Relaxed structures from a DFT study of a neutral C atom on Si's site in H-covered Si(001)-2×1, strained by −1.5% in its plane

They can include metastable forms and reference structures, such as a clean host or a free molecule. Learned potentials proposed many of the starting structures, and made any amorphous part.

A slab (CH48Si223), relaxed in r2SCAN+rVV10 with the first 64 atoms held:
272
Lattice="15.1441 0 0 0 15.1441 0 0 0 32.5" pbc="T T F"
H 1.122 1.893 6
H 2.664 1.893 6
H 4.908 1.893 6
H 6.45 1.893 6
H 8.694 1.893 6
H 10.236 1.893 6
H 12.48 1.893 6
H 14.022 1.893 6
H 1.122 5.679 6
H 2.664 5.679 6
H 4.908 5.679 6
H 6.45 5.679 6
H 8.694 5.679 6
H 10.236 5.679 6
H 12.48 5.679 6
H 14.022 5.679 6
H 1.122 9.465 6
H 2.664 9.465 6
H 4.908 9.465 6
H 6.45 9.465 6
H 8.694 9.465 6
H 10.236 9.465 6
H 12.48 9.465 6
H 14.022 9.465 6
H 1.122 13.251 6
H 2.664 13.251 6
H 4.908 13.251 6
H 6.45 13.251 6
H 8.694 13.251 6
H 10.236 13.251 6
H 12.48 13.251 6
H 14.022 13.251 6
Si 0 1.893 6.98
Si 3.786 1.893 6.98
Si 7.572 1.893 6.98
Si 11.358 1.893 6.98
Si 0 5.679 6.98
Si 3.786 5.679 6.98
Si 7.572 5.679 6.98
Si 11.358 5.679 6.98
Si 0 9.465 6.98
Si 3.786 9.465 6.98
Si 7.572 9.465 6.98
Si 11.358 9.465 6.98
Si 0 13.251 6.98
Si 3.786 13.251 6.98
Si 7.572 13.251 6.98
Si 11.358 13.251 6.98
Si 0 0 8.354
Si 3.786 0 8.354
Si 7.572 0 8.354
Si 11.358 0 8.354
Si 0 3.786 8.354
Si 3.786 3.786 8.354
Si 7.572 3.786 8.354
Si 11.358 3.786 8.354
Si 0 7.572 8.354
Si 3.786 7.572 8.354
Si 7.572 7.572 8.354
Si 11.358 7.572 8.354
Si 0 11.358 8.354
Si 3.786 11.358 8.354
Si 7.572 11.358 8.354
Si 11.358 11.358 8.354
Si 1.897 0.009 9.728
Si 5.678 0.002 9.727
Si 9.466 0.002 9.72
Si 13.248 0.008 9.733
Si 1.895 3.787 9.723
Si 5.679 3.787 9.727
Si 9.465 3.787 9.72
Si 13.249 3.787 9.729
Si 1.895 7.571 9.723
Si 5.679 7.571 9.727
Si 9.465 7.571 9.72
Si 13.249 7.571 9.729
Si 1.897 11.349 9.728
Si 5.678 11.356 9.727
Si 9.466 11.356 9.72
Si 13.247 11.35 9.733
Si 1.906 1.906 11.107
Si 5.679 1.896 11.102
Si 9.465 1.896 11.09
Si 13.238 1.904 11.117
Si 1.897 5.679 11.093
Si 5.682 5.679 11.103
Si 9.463 5.679 11.091
Si 13.247 5.679 11.105
Si 1.906 9.452 11.107
Si 5.679 9.462 11.102
Si 9.465 9.462 11.09
Si 13.238 9.454 11.117
Si 1.893 13.251 11.085
Si 5.678 13.251 11.097
Si 9.466 13.251 11.084
Si 13.251 13.251 11.097
Si 0.006 1.898 12.467
Si 3.799 1.918 12.496
Si 7.579 1.893 12.464
Si 11.332 1.916 12.494
Si 0.006 5.679 12.463
Si 3.785 5.679 12.474
Si 7.58 5.679 12.472
Si 11.345 5.679 12.473
Si 3.799 9.44 12.496
Si 11.332 9.442 12.494
Si 0.006 9.46 12.467
Si 7.579 9.464 12.464
Si 0.006 13.251 12.462
Si 3.778 13.251 12.461
Si 7.58 13.251 12.459
Si 11.351 13.251 12.461
Si 0.01 0.001 13.833
Si 3.776 0.002 13.833
Si 11.345 0.001 13.834
Si 0.009 3.791 13.838
Si 7.583 3.782 13.84
Si 0.009 7.566 13.838
Si 7.584 7.576 13.841
Si 0.01 11.356 13.833
Si 3.776 11.357 13.833
Si 7.585 11.359 13.83
Si 11.345 11.358 13.834
Si 7.585 15.142 13.83
Si 3.813 3.821 13.887
Si 11.312 3.818 13.883
Si 3.813 7.538 13.887
Si 11.312 7.54 13.883
Si 1.893 0.002 15.225
Si 5.681 0 15.176
Si 9.465 -0.001 15.225
Si 13.25 0.002 15.181
Si 1.897 3.79 15.229
Si 13.244 3.792 15.187
Si 1.897 7.568 15.229
Si 13.245 7.566 15.187
Si 1.893 11.356 15.225
Si 5.681 11.359 15.176
Si 9.464 11.359 15.225
Si 13.25 11.356 15.181
Si 5.735 3.84 15.257
Si 9.412 3.833 15.297
Si 5.735 7.518 15.257
Si 9.412 7.525 15.298
Si 5.685 1.895 16.533
Si 13.248 1.895 16.544
Si 5.685 9.463 16.533
Si 13.248 9.463 16.544
Si 5.678 13.251 16.536
Si 13.249 13.251 16.54
Si 1.894 1.895 16.605
Si 9.463 1.894 16.601
Si 1.929 5.679 16.605
Si 13.201 5.679 16.55
Si 1.894 9.463 16.605
Si 9.463 9.464 16.601
Si 1.891 13.251 16.602
Si 9.464 13.251 16.605
Si 5.95 5.679 16.747
Si 9.195 5.679 16.794
Si 3.824 1.899 17.937
Si 11.388 1.9 17.947
Si 15.11 1.895 17.944
Si 7.54 1.983 17.932
Si 3.9 5.679 17.937
C 7.546 5.68 17.934
Si 11.297 5.679 17.949
Si 15.105 5.679 17.936
Si 7.54 9.376 17.931
Si 3.824 9.459 17.937
Si 11.388 9.458 17.947
Si 15.11 9.464 17.944
Si 3.818 13.251 17.937
Si 7.536 13.251 17.936
Si 11.391 13.251 17.944
Si 15.109 13.251 17.941
Si 7.539 4.06 19.101
Si 7.539 7.298 19.101
Si 3.834 0.003 19.304
Si 7.524 0.043 19.294
Si 11.408 0.002 19.314
Si 15.096 -0.001 19.312
Si 3.831 3.795 19.307
Si 11.408 3.794 19.321
Si 15.095 3.792 19.31
Si 3.831 7.563 19.307
Si 11.408 7.564 19.321
Si 15.095 7.567 19.31
Si 7.524 11.315 19.294
Si 3.834 11.355 19.304
Si 11.408 11.356 19.314
Si 15.096 11.359 19.312
Si 9.417 3.842 20.509
Si 9.417 7.516 20.509
Si 1.894 0.001 20.583
Si 9.457 0.003 20.574
Si 1.891 3.793 20.583
Si 1.891 7.565 20.584
Si 1.894 11.357 20.583
Si 9.457 11.355 20.574
Si 5.733 3.849 20.68
Si 5.733 7.51 20.68
Si 5.686 0.007 20.755
Si 13.254 -0.001 20.78
Si 13.257 3.792 20.78
Si 13.257 7.566 20.78
Si 5.686 11.352 20.755
Si 13.254 11.359 20.78
Si 1.886 1.899 21.914
Si 9.418 1.931 21.857
Si 1.892 5.679 21.929
Si 9.472 5.679 21.918
Si 9.418 9.427 21.857
Si 1.886 9.459 21.914
Si 1.9 13.251 21.92
Si 9.461 13.251 21.914
Si 5.708 1.936 22.102
Si 5.708 9.423 22.102
Si 13.253 1.897 22.178
Si 5.677 5.679 22.157
Si 13.258 5.679 22.194
Si 13.252 9.461 22.178
Si 5.689 13.251 22.155
Si 13.262 13.251 22.191
Si 0.106 1.895 23.435
Si 3.709 1.919 23.375
Si 7.665 1.906 23.4
Si 11.222 1.918 23.367
Si 0.11 5.679 23.445
Si 3.691 5.679 23.422
Si 7.67 5.679 23.412
Si 11.255 5.679 23.433
Si 3.709 9.44 23.375
Si 11.222 9.44 23.367
Si 0.106 9.463 23.435
Si 7.665 9.452 23.4
Si 0.123 13.251 23.442
Si 3.703 13.251 23.409
Si 7.67 13.251 23.417
Si 11.252 13.251 23.423
Si 3.139 0.02 24.632
Si 8.251 0.011 24.641
Si 10.646 0.023 24.625
Si 3.139 11.339 24.632
Si 8.251 11.347 24.641
Si 10.646 11.335 24.625
Si 0.735 0.007 24.667
Si 0.712 3.783 24.678
Si 3.111 3.782 24.657
Si 8.255 3.789 24.657
Si 10.652 3.782 24.658
Si 0.712 7.575 24.678
Si 3.111 7.577 24.657
Si 8.255 7.57 24.657
Si 10.652 7.576 24.659
Si 0.735 11.351 24.667
H 3.709 0.034 26.012
H 7.697 0.028 26.027
H 11.216 0.073 26.004
H 3.685 3.767 26.035
H 7.688 3.781 26.038
H 11.219 3.752 26.038
H 3.684 7.592 26.036
H 7.689 7.578 26.038
H 11.22 7.607 26.039
H 3.709 11.324 26.012
H 7.697 11.329 26.027
H 11.216 11.285 26.004
H 0.204 0.009 26.062
H 0.165 3.779 26.066
H 0.164 7.579 26.067
H 0.204 11.348 26.063

A slab (CH48Si223), relaxed in r2SCAN+rVV10 with the first 64 atoms held:
272
Lattice="15.1441 0 0 0 15.1441 0 0 0 32.5" pbc="T T F"
H 1.122 1.893 6
H 2.664 1.893 6
H 4.908 1.893 6
H 6.45 1.893 6
H 8.694 1.893 6
H 10.236 1.893 6
H 12.48 1.893 6
H 14.022 1.893 6
H 1.122 5.679 6
H 2.664 5.679 6
H 4.908 5.679 6
H 6.45 5.679 6
H 8.694 5.679 6
H 10.236 5.679 6
H 12.48 5.679 6
H 14.022 5.679 6
H 1.122 9.465 6
H 2.664 9.465 6
H 4.908 9.465 6
H 6.45 9.465 6
H 8.694 9.465 6
H 10.236 9.465 6
H 12.48 9.465 6
H 14.022 9.465 6
H 1.122 13.251 6
H 2.664 13.251 6
H 4.908 13.251 6
H 6.45 13.251 6
H 8.694 13.251 6
H 10.236 13.251 6
H 12.48 13.251 6
H 14.022 13.251 6
Si 0 1.893 6.98
Si 3.786 1.893 6.98
Si 7.572 1.893 6.98
Si 11.358 1.893 6.98
Si 0 5.679 6.98
Si 3.786 5.679 6.98
Si 7.572 5.679 6.98
Si 11.358 5.679 6.98
Si 0 9.465 6.98
Si 3.786 9.465 6.98
Si 7.572 9.465 6.98
Si 11.358 9.465 6.98
Si 0 13.251 6.98
Si 3.786 13.251 6.98
Si 7.572 13.251 6.98
Si 11.358 13.251 6.98
Si 0 0 8.354
Si 3.786 0 8.354
Si 7.572 0 8.354
Si 11.358 0 8.354
Si 0 3.786 8.354
Si 3.786 3.786 8.354
Si 7.572 3.786 8.354
Si 11.358 3.786 8.354
Si 0 7.572 8.354
Si 3.786 7.572 8.354
Si 7.572 7.572 8.354
Si 11.358 7.572 8.354
Si 0 11.358 8.354
Si 3.786 11.358 8.354
Si 7.572 11.358 8.354
Si 11.358 11.358 8.354
Si 1.893 0 9.717
Si 5.681 0 9.724
Si 9.463 0 9.718
Si 13.251 0 9.724
Si 1.893 3.785 9.715
Si 5.697 3.817 9.75
Si 9.447 3.818 9.744
Si 13.251 3.785 9.721
Si 1.893 7.572 9.714
Si 5.677 7.572 9.725
Si 9.467 7.572 9.719
Si 13.252 7.572 9.72
Si 5.697 11.327 9.75
Si 9.447 11.326 9.744
Si 1.893 11.359 9.715
Si 13.251 11.359 9.721
Si 1.895 1.894 11.082
Si 5.682 1.902 11.089
Si 9.463 1.902 11.077
Si 13.25 1.894 11.094
Si 1.895 5.68 11.078
Si 9.417 5.727 11.142
Si 13.251 5.679 11.089
Si 9.417 9.417 11.142
Si 1.895 9.464 11.078
Si 13.251 9.465 11.089
Si 5.682 13.242 11.089
Si 9.463 13.242 11.077
Si 1.895 13.25 11.082
Si 13.25 13.251 11.094
Si 5.727 5.726 11.153
Si 5.727 9.419 11.153
Si 3.784 5.684 12.446
Si 11.348 5.683 12.445
Si 3.784 9.46 12.446
Si 11.348 9.461 12.445
Si 0.007 1.893 12.455
Si 3.783 1.896 12.454
Si 7.579 1.939 12.452
Si 11.347 1.896 12.454
Si 0.007 5.679 12.45
Si 0.007 9.465 12.45
Si 3.783 13.248 12.454
Si 7.579 13.205 12.452
Si 11.347 13.248 12.454
Si 0.007 13.251 12.455
Si 7.579 5.945 12.641
Si 7.579 9.199 12.641
Si 0.012 0 13.823
Si 3.777 0 13.82
Si 7.584 0 13.808
Si 11.344 0 13.82
Si 0.012 3.787 13.822
Si 3.782 3.792 13.82
Si 11.339 3.792 13.82
Si 7.583 3.875 13.819
Si 0.012 7.572 13.818
Si 3.87 7.572 13.812
C 7.58 7.572 13.804
Si 11.26 7.572 13.809
Si 7.583 11.269 13.819
Si 0.012 11.356 13.822
Si 3.782 11.352 13.82
Si 11.339 11.352 13.82
Si 5.955 7.572 14.959
Si 9.19 7.572 14.993
Si 1.895 0 15.213
Si 5.685 0 15.162
Si 9.459 0 15.208
Si 13.249 0 15.166
Si 1.898 3.788 15.21
Si 5.688 3.788 15.168
Si 9.455 3.787 15.213
Si 13.247 3.788 15.163
Si 1.94 7.572 15.197
Si 13.207 7.572 15.152
Si 1.898 11.356 15.21
Si 5.688 11.357 15.168
Si 9.455 11.357 15.213
Si 13.247 11.356 15.163
Si 5.736 5.732 16.446
Si 5.736 9.412 16.446
Si 5.685 1.892 16.524
Si 13.249 1.895 16.525
Si 9.404 5.734 16.505
Si 13.244 5.686 16.517
Si 9.404 9.41 16.505
Si 13.244 9.458 16.517
Si 13.249 13.249 16.525
Si 5.685 13.253 16.524
Si 1.896 1.895 16.589
Si 9.459 1.892 16.588
Si 1.9 5.687 16.581
Si 1.9 9.457 16.581
Si 1.896 13.249 16.589
Si 9.459 13.252 16.588
Si 3.825 1.894 17.923
Si 7.539 1.892 17.933
Si 11.386 1.894 17.922
Si 15.112 1.895 17.925
Si 3.859 5.715 17.869
Si 7.537 5.678 17.918
Si 11.348 5.715 17.867
Si 15.111 5.687 17.916
Si 3.858 9.429 17.869
Si 11.348 9.429 17.867
Si 7.537 9.466 17.918
Si 15.111 9.457 17.916
Si 11.386 13.25 17.922
Si 15.111 13.25 17.925
Si 3.825 13.25 17.923
Si 7.539 13.253 17.933
Si 3.839 0 19.296
Si 7.524 0 19.305
Si 11.402 0 19.295
Si 15.097 0 19.295
Si 3.859 3.813 19.258
Si 7.523 3.789 19.296
Si 11.38 3.814 19.256
Si 15.097 3.794 19.287
Si 3.844 7.572 19.285
Si 7.523 7.572 19.29
Si 11.394 7.572 19.282
Si 15.097 7.572 19.295
Si 3.859 11.331 19.258
Si 11.38 11.33 19.256
Si 7.523 11.355 19.296
Si 15.097 11.35 19.287
Si 1.911 3.803 20.541
Si 1.91 11.341 20.541
Si 1.897 0 20.567
Si 9.466 0 20.577
Si 9.464 3.791 20.569
Si 1.9 7.572 20.562
Si 9.461 7.572 20.571
Si 9.464 11.353 20.569
Si 13.234 3.803 20.729
Si 13.244 7.572 20.748
Si 13.234 11.341 20.729
Si 5.679 0 20.767
Si 13.248 0 20.753
Si 5.678 3.792 20.758
Si 5.682 7.572 20.76
Si 5.678 11.352 20.757
Si 1.905 1.907 21.886
Si 9.467 1.898 21.909
Si 1.899 5.68 21.901
Si 9.463 5.681 21.912
Si 1.899 9.464 21.901
Si 9.463 9.463 21.912
Si 1.905 13.237 21.886
Si 9.467 13.246 21.909
Si 13.241 1.906 22.141
Si 13.241 13.238 22.141
Si 5.678 1.898 22.167
Si 5.68 5.681 22.17
Si 13.245 5.68 22.155
Si 5.68 9.464 22.17
Si 13.245 9.464 22.155
Si 5.678 13.247 22.167
Si 0.102 1.906 23.381
Si 3.679 1.897 23.412
Si 7.677 1.897 23.416
Si 11.258 1.897 23.413
Si 0.102 5.679 23.4
Si 3.681 5.68 23.417
Si 7.676 5.68 23.422
Si 11.255 5.68 23.416
Si 0.102 9.465 23.4
Si 3.681 9.464 23.417
Si 7.676 9.464 23.422
Si 11.255 9.464 23.416
Si 0.102 13.238 23.381
Si 3.679 13.247 23.412
Si 7.677 13.247 23.416
Si 11.258 13.247 23.413
Si 0.677 0 24.614
Si 3.076 0 24.642
Si 0.687 3.786 24.645
Si 0.686 7.572 24.645
Si 0.687 11.358 24.645
Si 8.27 0 24.653
Si 10.67 0 24.651
Si 3.085 3.787 24.657
Si 8.268 3.786 24.663
Si 10.668 3.787 24.66
Si 3.085 7.572 24.658
Si 8.268 7.572 24.664
Si 10.667 7.572 24.661
Si 3.085 11.358 24.657
Si 8.268 11.358 24.663
Si 10.667 11.357 24.66
H 0.105 0 25.993
H 3.618 0 26.032
H 7.714 0 26.038
H 11.228 0 26.036
H 0.117 3.78 26.025
H 3.64 3.785 26.043
H 7.709 3.785 26.047
H 11.23 3.788 26.043
H 0.119 7.572 26.026
H 3.638 7.572 26.044
H 7.71 7.572 26.049
H 11.229 7.572 26.044
H 0.116 11.363 26.025
H 3.64 11.359 26.043
H 7.709 11.359 26.047
H 11.23 11.357 26.043
